Relaxed structures from a DFT study of SiF2CH3 adsorbed on Si-terminated C54-TiSi2(111)

They can include metastable forms and reference structures, such as a clean host or a free molecule. Learned potentials proposed many of the starting structures, and made any amorphous part.

A slab (CF2H3Si49Ti24), relaxed in rev-vdW-DF2 with the first 30 atoms held:
79
Lattice="11.8869 0 0 -3.2621 11.4608 0 0 0 25" pbc="T T F"
Si 0.07 2.651 6
Si 6.014 2.651 6
Si 2.945 6.471 6
Si 8.889 6.471 6
Si -0.123 10.292 6
Si 5.82 10.292 6
Si 3.042 1.896 6.934
Si 8.986 1.896 6.934
Si -0.026 5.716 6.934
Si 5.917 5.716 6.934
Si 2.849 9.536 6.934
Si 8.792 9.536 6.934
Ti 5.072 0.384 7.256
Ti 11.016 0.384 7.256
Ti 2.004 4.204 7.256
Ti 7.947 4.204 7.256
Ti -1.065 8.024 7.256
Ti 4.879 8.024 7.256
Ti -0.968 3.448 8.19
Ti 4.975 3.448 8.19
Ti 1.907 7.269 8.19
Ti 7.85 7.269 8.19
Ti -1.162 11.089 8.19
Ti 4.782 11.089 8.19
Si 1.062 1.936 8.512
Si 7.005 1.936 8.512
Si 3.937 5.757 8.512
Si 9.88 5.757 8.512
Si 0.868 9.577 8.512
Si 6.812 9.577 8.512
Si 3.986 1.226 9.45
Si 9.937 1.215 9.46
Si 0.924 5.034 9.455
Si 6.873 5.03 9.459
Si -2.146 8.852 9.458
Si 3.804 8.851 9.467
Si 2.915 3.462 9.734
Si 8.866 3.457 9.736
Si -0.155 7.273 9.729
Si 5.797 7.274 9.734
Si 2.692 11.101 9.74
Si 8.676 11.101 9.735
Si -0.046 2.705 10.54
Si 5.891 2.692 10.524
Si 2.826 6.521 10.537
Si 8.766 6.524 10.539
Si 5.725 10.346 10.493
Si -0.238 10.351 10.526
Ti 1.997 1.185 11.135
Ti -1.078 5.008 11.125
Ti 4.864 5 11.129
Ti 1.792 8.82 11.108
Ti 7.734 8.826 11.136
Ti 7.937 1.167 11.156
Ti 4.905 0.465 11.933
Ti 10.876 0.475 11.884
Ti 1.845 4.281 11.896
Ti 7.813 4.285 11.89
Ti -1.22 8.094 11.891
Ti 4.735 8.096 11.894
Si 3.788 2.767 12.272
Si 9.738 2.756 12.272
Si 0.734 6.585 12.26
Si 6.672 6.569 12.256
Si -2.356 10.397 12.271
Si 3.53 10.352 12.453
Si 5.923 10.289 12.831
Si 0.192 2.628 12.9
Si 6.116 2.673 12.873
Si 3.07 6.446 12.895
Si 9.009 6.441 12.902
Si -0.034 10.244 12.875
Si 2.986 10.819 14.757
F 5.118 0.483 15.072
H 1.663 8.784 15.269
F 4.315 11.452 15.426
H 3.375 8.58 15.723
C 2.535 9.288 15.713
H 2.292 9.568 16.75

A slab (CF2H3Si49Ti24), relaxed in rev-vdW-DF2 with the first 30 atoms held:
79
Lattice="11.8869 0 0 -3.2621 11.4608 0 0 0 25" pbc="T T F"
Si 0.07 2.651 6
Si 6.014 2.651 6
Si 2.945 6.471 6
Si 8.889 6.471 6
Si -0.123 10.292 6
Si 5.82 10.292 6
Si 3.042 1.896 6.934
Si 8.986 1.896 6.934
Si -0.026 5.716 6.934
Si 5.917 5.716 6.934
Si 2.849 9.536 6.934
Si 8.792 9.536 6.934
Ti 5.072 0.384 7.256
Ti 11.016 0.384 7.256
Ti 2.004 4.204 7.256
Ti 7.947 4.204 7.256
Ti -1.065 8.024 7.256
Ti 4.879 8.024 7.256
Ti -0.968 3.448 8.19
Ti 4.975 3.448 8.19
Ti 1.907 7.269 8.19
Ti 7.85 7.269 8.19
Ti -1.162 11.089 8.19
Ti 4.782 11.089 8.19
Si 1.062 1.936 8.512
Si 7.005 1.936 8.512
Si 3.937 5.757 8.512
Si 9.88 5.757 8.512
Si 0.868 9.577 8.512
Si 6.812 9.577 8.512
Si -2.152 8.863 9.447
Si 3.996 1.212 9.459
Si 9.936 1.212 9.458
Si 0.929 5.032 9.459
Si 6.863 5.026 9.456
Si 3.805 8.854 9.454
Si 8.856 3.45 9.73
Si 2.922 3.456 9.738
Si -0.163 7.276 9.735
Si 5.8 7.276 9.735
Si 2.728 11.095 9.735
Si 8.666 11.101 9.732
Si -0.046 2.691 10.539
Si 5.885 2.697 10.541
Si 2.844 6.525 10.523
Si 8.765 6.529 10.53
Si -0.239 10.34 10.533
Si 5.697 10.344 10.538
Ti 1.99 1.179 11.131
Ti 7.932 1.185 11.126
Ti -1.087 4.986 11.095
Ti 4.867 5.005 11.139
Ti 1.81 8.821 11.117
Ti 7.736 8.824 11.131
Ti 4.928 0.452 11.896
Ti 10.867 0.454 11.899
Ti 1.862 4.274 11.9
Ti 7.795 4.27 11.898
Ti 4.732 8.097 11.893
Ti -1.199 8.075 11.959
Si -2.335 10.395 12.236
Si 3.805 2.747 12.264
Si 9.746 2.755 12.259
Si 0.707 6.559 12.255
Si 6.686 6.577 12.263
Si 3.605 10.392 12.276
Si 0.188 2.637 12.9
Si 6.143 2.611 12.902
Si 9.02 6.411 12.874
Si 3.042 6.454 12.883
Si 0.008 10.253 12.886
Si 5.943 10.257 12.897
Si -0.651 7.598 14.562
F -0.683 6.043 15.07
F 0.823 8.086 15.082
H 9.015 8.191 15.547
H -1.763 9.584 15.585
C -1.829 8.495 15.719
H -1.553 8.25 16.757

A slab (CF2H3Si49Ti24), relaxed in rev-vdW-DF2 with the first 30 atoms held:
79
Lattice="11.8869 0 0 -3.2621 11.4608 0 0 0 25" pbc="T T F"
Si 0.07 2.651 6
Si 6.014 2.651 6
Si 2.945 6.471 6
Si 8.889 6.471 6
Si -0.123 10.292 6
Si 5.82 10.292 6
Si 3.042 1.896 6.934
Si 8.986 1.896 6.934
Si -0.026 5.716 6.934
Si 5.917 5.716 6.934
Si 2.849 9.536 6.934
Si 8.792 9.536 6.934
Ti 5.072 0.384 7.256
Ti 11.016 0.384 7.256
Ti 2.004 4.204 7.256
Ti 7.947 4.204 7.256
Ti -1.065 8.024 7.256
Ti 4.879 8.024 7.256
Ti -0.968 3.448 8.19
Ti 4.975 3.448 8.19
Ti 1.907 7.269 8.19
Ti 7.85 7.269 8.19
Ti -1.162 11.089 8.19
Ti 4.782 11.089 8.19
Si 1.062 1.936 8.512
Si 7.005 1.936 8.512
Si 3.937 5.757 8.512
Si 9.88 5.757 8.512
Si 0.868 9.577 8.512
Si 6.812 9.577 8.512
Si 3.792 8.866 9.45
Si 3.992 1.214 9.455
Si 9.941 1.209 9.459
Si 0.922 5.032 9.458
Si 6.872 5.031 9.467
Si -2.144 8.855 9.46
Si 2.913 3.453 9.729
Si 8.866 3.453 9.734
Si -0.143 7.28 9.735
Si 5.76 7.281 9.74
Si 2.722 11.103 9.735
Si 8.672 11.098 9.736
Si -0.052 2.704 10.539
Si 5.894 2.701 10.537
Si 2.831 6.532 10.526
Si 8.794 6.526 10.492
Si -0.24 10.345 10.54
Si 5.697 10.332 10.524
Ti 1.991 1.188 11.125
Ti 7.932 1.18 11.129
Ti -1.084 5.005 11.136
Ti 4.861 5.001 11.109
Ti 1.803 8.826 11.134
Ti 7.743 8.807 11.157
Ti 4.913 0.461 11.896
Ti 10.882 0.464 11.891
Ti 1.848 4.273 11.891
Ti 7.804 4.276 11.893
Ti -1.204 8.116 11.883
Ti 4.71 8.106 11.931
Si 9.74 2.748 12.256
Si 3.803 2.765 12.26
Si 0.713 6.576 12.27
Si -2.342 10.396 12.271
Si 3.594 10.407 12.274
Si 6.598 6.53 12.46
Si 8.992 6.47 12.829
Si 0.19 2.62 12.902
Si 6.138 2.626 12.895
Si 3.035 6.423 12.876
Si -0.001 10.268 12.9
Si 5.922 10.312 12.873
Si 6.072 6.994 14.765
F 4.937 8.114 15.074
H 4.757 4.958 15.288
F 7.399 7.635 15.431
H 6.471 4.757 15.734
C 5.63 5.464 15.728
H 5.391 5.745 16.765

A slab (CF2H3Si49Ti24), relaxed in rev-vdW-DF2 with the first 30 atoms held:
79
Lattice="11.8869 0 0 -3.2621 11.4608 0 0 0 25" pbc="T T F"
Si 0.07 2.651 6
Si 6.014 2.651 6
Si 2.945 6.471 6
Si 8.889 6.471 6
Si -0.123 10.292 6
Si 5.82 10.292 6
Si 3.042 1.896 6.934
Si 8.986 1.896 6.934
Si -0.026 5.716 6.934
Si 5.917 5.716 6.934
Si 2.849 9.536 6.934
Si 8.792 9.536 6.934
Ti 5.072 0.384 7.256
Ti 11.016 0.384 7.256
Ti 2.004 4.204 7.256
Ti 7.947 4.204 7.256
Ti -1.065 8.024 7.256
Ti 4.879 8.024 7.256
Ti -0.968 3.448 8.19
Ti 4.975 3.448 8.19
Ti 1.907 7.269 8.19
Ti 7.85 7.269 8.19
Ti -1.162 11.089 8.19
Ti 4.782 11.089 8.19
Si 1.062 1.936 8.512
Si 7.005 1.936 8.512
Si 3.937 5.757 8.512
Si 9.88 5.757 8.512
Si 0.868 9.577 8.512
Si 6.812 9.577 8.512
Si 6.861 5.043 9.448
Si 3.988 1.206 9.457
Si 9.942 1.211 9.459
Si 0.929 5.035 9.454
Si -2.141 8.852 9.458
Si 3.8 8.852 9.458
Si 2.925 3.456 9.736
Si 8.849 3.454 9.731
Si -0.147 7.276 9.735
Si 5.793 7.281 9.734
Si 2.72 11.09 9.732
Si 8.673 11.097 9.738
Si -0.031 2.707 10.525
Si 5.89 2.705 10.529
Si 2.823 6.524 10.538
Si 8.772 6.521 10.532
Si -0.251 10.339 10.541
Si 5.703 10.334 10.54
Ti 1.992 1.185 11.139
Ti 7.925 1.168 11.096
Ti -1.067 5.002 11.117
Ti 4.863 5.003 11.135
Ti 1.796 8.826 11.127
Ti 7.74 8.82 11.13
Ti 4.923 0.454 11.899
Ti 10.875 0.452 11.899
Ti 1.853 4.278 11.892
Ti -1.211 8.092 11.897
Ti 4.73 8.094 11.9
Ti 7.817 4.256 11.952
Si 9.725 2.741 12.248
Si 6.678 6.574 12.244
Si 3.803 2.757 12.265
Si 0.731 6.574 12.276
Si -2.331 10.387 12.267
Si 3.612 10.397 12.261
Si 0.174 2.625 12.886
Si 6.129 2.624 12.875
Si 3.069 6.435 12.897
Si 9.013 6.435 12.89
Si 0.008 10.253 12.902
Si 5.946 10.267 12.9
Si 8.372 3.754 14.56
H 9.252 1.486 15.138
F 9.751 4.481 15.07
H 7.484 1.523 15.314
F 7.237 4.637 15.334
C 8.404 2.108 15.46
H 8.515 2.315 16.536

A slab (CF2H3Si49Ti24), relaxed in rev-vdW-DF2 with the first 30 atoms held:
79
Lattice="11.8869 0 0 -3.2621 11.4608 0 0 0 25" pbc="T T F"
Si 0.07 2.651 6
Si 6.014 2.651 6
Si 2.945 6.471 6
Si 8.889 6.471 6
Si -0.123 10.292 6
Si 5.82 10.292 6
Si 3.042 1.896 6.934
Si 8.986 1.896 6.934
Si -0.026 5.716 6.934
Si 5.917 5.716 6.934
Si 2.849 9.536 6.934
Si 8.792 9.536 6.934
Ti 5.072 0.384 7.256
Ti 11.016 0.384 7.256
Ti 2.004 4.204 7.256
Ti 7.947 4.204 7.256
Ti -1.065 8.024 7.256
Ti 4.879 8.024 7.256
Ti -0.968 3.448 8.19
Ti 4.975 3.448 8.19
Ti 1.907 7.269 8.19
Ti 7.85 7.269 8.19
Ti -1.162 11.089 8.19
Ti 4.782 11.089 8.19
Si 1.062 1.936 8.512
Si 7.005 1.936 8.512
Si 3.937 5.757 8.512
Si 9.88 5.757 8.512
Si 0.868 9.577 8.512
Si 6.812 9.577 8.512
Si 6.86 5.046 9.45
Si 3.991 1.212 9.457
Si 9.939 1.21 9.468
Si 0.926 5.036 9.46
Si -2.14 8.85 9.459
Si 3.799 8.856 9.455
Si 2.926 3.461 9.734
Si 8.829 3.462 9.743
Si -0.147 7.277 9.736
Si 5.79 7.282 9.735
Si 2.72 11.095 9.729
Si 8.671 11.094 9.733
Si -0.025 2.707 10.488
Si 5.899 2.713 10.524
Si 2.829 6.526 10.54
Si 8.766 6.511 10.525
Si -0.246 10.344 10.539
Si 5.7 10.342 10.538
Ti 1.984 1.185 11.135
Ti 7.931 1.184 11.118
Ti 4.871 5.006 11.133
Ti 1.797 8.828 11.125
Ti 7.738 8.821 11.131
Ti -1.074 4.987 11.155
Ti 4.912 0.452 11.89
Ti 10.871 0.455 11.894
Ti 1.866 4.297 11.881
Ti 7.777 4.287 11.934
Ti -1.198 8.105 11.891
Ti 4.718 8.104 11.896
Si 3.782 2.757 12.271
Si 0.726 6.576 12.271
Si 6.658 6.588 12.273
Si -2.34 10.389 12.253
Si 3.605 10.406 12.259
Si 9.669 2.712 12.476
Si 0.179 2.643 12.819
Si 6.105 2.591 12.872
Si 3.068 6.448 12.901
Si 8.986 6.498 12.872
Si -0.005 10.259 12.903
Si 5.934 10.28 12.898
Si 9.182 3.258 14.771
F 7.913 4.247 15.02
H -0.914 4.9 15.277
F 8.737 1.872 15.47
C 10.582 3.991 15.757
H -0.477 3.278 15.877
H 10.199 4.257 16.754
